Relaxed structures: P63/mmc Sr(0001) on R-3m NaRhO2(10-14)

6 cells of Sr(0001) on 5 of NaRhO2(10-14), with [11-20] along [04-4-1]; the film is strained by +2.7% and −1.2% in the plane and −0.2% along its normal. The learned potential PET-MAD placed the film on the substrate, for up to three pairs of terminations. DFT then relaxed up to 6 Å on each side of the interface, with the rest of the substrate held and the rest of the film rigid, and the same atoms of each slab alone.

The interface (Na45O90Rh45Sr24), relaxed in r2SCAN+rVV10:
204
Lattice="-6.2216 6.1989 0 -9.3324 -6.1989 0 0 0 44.8" pbc="T T F"
Na -12.446 -0.083 7.045
Na -9.335 -0.083 7.045
Na -6.224 -0.083 7.045
Na -3.113 -0.083 7.045
Na -6.224 6.116 7.045
O -10.893 -4.518 7.081
O -7.783 -4.518 7.081
O -10.893 1.681 7.081
O -7.783 1.681 7.081
O -4.672 1.681 7.081
Rh -9.34 -3.222 7.209
Rh -6.229 -3.222 7.209
Rh -9.34 2.977 7.209
Rh -6.229 2.977 7.209
Rh -3.118 2.977 7.209
O -10.895 -1.836 7.298
O -7.784 -1.836 7.298
O -4.673 -1.836 7.298
O -7.784 4.363 7.298
O -4.673 4.363 7.298
O -12.445 -2.996 9.196
O -9.335 -2.996 9.196
O -6.224 -2.996 9.196
O -9.335 3.203 9.196
O -6.224 3.203 9.196
Na -7.78 -4.773 9.35
Rh -10.891 -1.639 9.355
Rh -7.78 -1.639 9.355
Rh -4.669 -1.639 9.355
Na -10.89 1.426 9.35
Na -7.78 1.426 9.35
Na -4.669 1.426 9.35
Na -1.558 1.426 9.35
Rh -7.78 4.56 9.355
Rh -4.669 4.56 9.355
O -12.446 -0.294 9.479
O -9.335 -0.294 9.479
O -6.224 -0.294 9.479
O -3.113 -0.294 9.479
O -6.224 5.905 9.479
O -13.999 -1.438 11.431
O -10.889 -1.438 11.431
O -7.778 -1.438 11.431
O -4.667 -1.438 11.431
O -7.778 4.761 11.431
Rh -12.444 -0.074 11.541
Rh -9.334 -0.074 11.541
Rh -6.223 -0.074 11.541
Rh -3.112 -0.074 11.541
Rh -6.223 6.125 11.541
Na -9.333 -3.173 11.551
Na -6.222 -3.173 11.551
Na -9.333 3.026 11.551
Na -6.222 3.026 11.551
Na -3.111 3.026 11.551
O -7.777 -4.909 11.666
O -10.888 1.29 11.666
O -7.777 1.29 11.666
O -4.666 1.29 11.666
O -1.555 1.29 11.666
O -9.332 -6.065 13.591
O -12.443 0.134 13.591
O -9.332 0.134 13.591
O -6.222 0.134 13.591
O -3.111 0.134 13.591
Rh -7.777 -4.706 13.726
Na -10.888 -1.607 13.726
Na -7.777 -1.607 13.726
Na -4.666 -1.607 13.726
Rh -10.888 1.493 13.726
Rh -7.777 1.493 13.726
Rh -4.666 1.493 13.726
Rh -1.555 1.493 13.726
Na -7.777 4.592 13.726
Na -4.666 4.592 13.726
O -9.332 -3.347 13.862
O -6.222 -3.347 13.862
O -9.332 2.851 13.862
O -6.222 2.851 13.862
O -3.111 2.851 13.862
O -10.888 -4.504 15.786
O -7.777 -4.504 15.786
O -10.888 1.695 15.786
O -7.777 1.695 15.786
O -4.666 1.695 15.786
Rh -9.332 -3.145 15.922
Rh -6.222 -3.145 15.922
Na -12.443 -0.046 15.922
Na -9.332 -0.046 15.922
Na -6.222 -0.046 15.922
Na -3.111 -0.046 15.922
Rh -9.332 3.054 15.922
Rh -6.222 3.054 15.922
Rh -3.111 3.054 15.922
Na -6.222 6.153 15.922
O -10.888 -1.786 16.058
O -7.777 -1.786 16.058
O -4.666 -1.786 16.058
O -7.777 4.413 16.058
O -4.666 4.413 16.058
O -12.443 -2.943 17.982
O -9.332 -2.943 17.982
O -6.222 -2.943 17.982
O -9.332 3.256 17.982
O -6.222 3.256 17.982
Na -7.777 -4.683 18.118
Rh -10.888 -1.584 18.118
Rh -7.777 -1.584 18.118
Rh -4.666 -1.584 18.118
Na -10.888 1.515 18.118
Na -7.777 1.515 18.118
Na -4.666 1.515 18.118
Na -1.555 1.515 18.118
Rh -7.777 4.615 18.118
Rh -4.666 4.615 18.118
O -12.443 -0.225 18.253
O -9.332 -0.225 18.253
O -6.222 -0.225 18.253
O -3.111 -0.225 18.253
O -6.222 5.974 18.253
O -13.992 -1.392 20.169
O -10.884 -1.389 20.17
O -7.784 -1.377 20.168
O -4.67 -1.382 20.164
O -7.776 4.805 20.173
Na -9.33 -3.146 20.27
Na -6.229 -3.128 20.278
Rh -12.442 -0.041 20.324
Rh -9.337 -0.028 20.326
Rh -6.226 -0.031 20.316
Rh -3.109 -0.046 20.326
Na -9.332 3.068 20.283
Na -6.217 3.06 20.297
Na -3.109 3.05 20.304
Rh -6.216 6.15 20.323
O -7.774 -4.9 20.431
O -10.893 1.316 20.496
O -7.78 1.316 20.467
O -4.662 1.311 20.474
O -1.554 1.299 20.508
O -9.296 -6.084 22.383
O -12.445 0.144 22.394
O -6.236 0.141 22.356
O -3.109 0.099 22.382
O -9.355 0.17 22.389
Rh -7.783 -4.65 22.48
O -9.36 -3.373 22.516
O -6.229 -3.324 22.533
Na -10.893 -1.683 22.472
Na -4.677 -1.652 22.509
Na -7.841 -1.647 22.527
Rh -4.653 1.495 22.526
Rh -10.906 1.566 22.536
Rh -7.786 1.558 22.526
O -9.344 2.871 22.531
Na -7.744 4.513 22.546
Rh -1.538 1.477 22.55
O -6.199 2.827 22.57
O -3.084 2.797 22.588
Na -4.617 4.5 22.574
O -7.792 -4.423 24.486
Na -6.399 -0.087 24.494
Na -2.978 -0.223 24.551
Na -12.471 0.066 24.63
Na -9.397 0.175 24.589
O -4.631 1.567 24.607
O -7.798 1.776 24.602
Na -6.092 6.018 24.622
O -10.796 -4.642 24.721
O -10.979 1.852 24.699
Rh -6.387 -3.007 24.922
Rh -9.314 -3.192 25.013
O -7.951 -1.628 25.021
Rh -6.13 2.979 25.005
Rh -9.336 3.129 25.045
Rh -3.064 2.831 25.138
O -4.524 4.347 25.17
O -7.661 4.419 25.189
O -4.763 -1.595 25.536
O -10.88 -2.019 26.002
Sr -4.8 0.581 26.814
Sr -10.46 -4.534 27.118
Sr -8.819 -1.342 27.18
Sr -11.228 2.724 27.151
Sr -12.937 -1.684 27.309
Sr -7.627 3.497 27.33
Sr -2.332 -0.327 30.849
Sr -13.761 0.774 30.781
Sr -6.423 -1.329 30.884
Sr -9.544 1.669 30.913
Sr -5.386 2.761 30.921
Sr -10.627 -2.374 31.041
Sr -9.805 -4.704 34.419
Sr -5.657 -3.67 34.419
Sr -12.916 -1.604 34.419
Sr -8.768 -0.571 34.419
Sr -4.62 0.462 34.419
Sr -7.731 3.562 34.419
Sr -10.567 -2.334 37.85
Sr -6.419 -1.301 37.85
Sr -2.272 -0.268 37.85
Sr -13.678 0.765 37.85
Sr -9.53 1.798 37.85
Sr -5.383 2.832 37.85

The strained slab of P63/mmc Sr(0001) alone (Sr24), relaxed in r2SCAN+rVV10:
24
Lattice="-6.2216 6.1989 0 -9.3324 -6.1989 0 0 0 24" pbc="T T F"
Sr -9.85 -4.718 6.814
Sr -5.704 -3.687 6.809
Sr -12.967 -1.62 6.813
Sr -8.822 -0.59 6.809
Sr -4.676 0.446 6.808
Sr -7.779 3.547 6.811
Sr -10.624 -2.36 10.245
Sr -6.481 -1.325 10.245
Sr -2.332 -0.291 10.244
Sr -13.733 0.74 10.245
Sr -9.588 1.776 10.244
Sr -5.442 2.809 10.247
Sr -9.801 -4.647 13.76
Sr -5.653 -3.614 13.76
Sr -12.912 -1.548 13.76
Sr -8.764 -0.514 13.76
Sr -4.616 0.519 13.76
Sr -7.727 3.618 13.76
Sr -10.563 -2.278 17.192
Sr -6.415 -1.244 17.192
Sr -2.268 -0.211 17.192
Sr -13.674 0.822 17.192
Sr -9.526 1.855 17.192
Sr -5.379 2.888 17.192
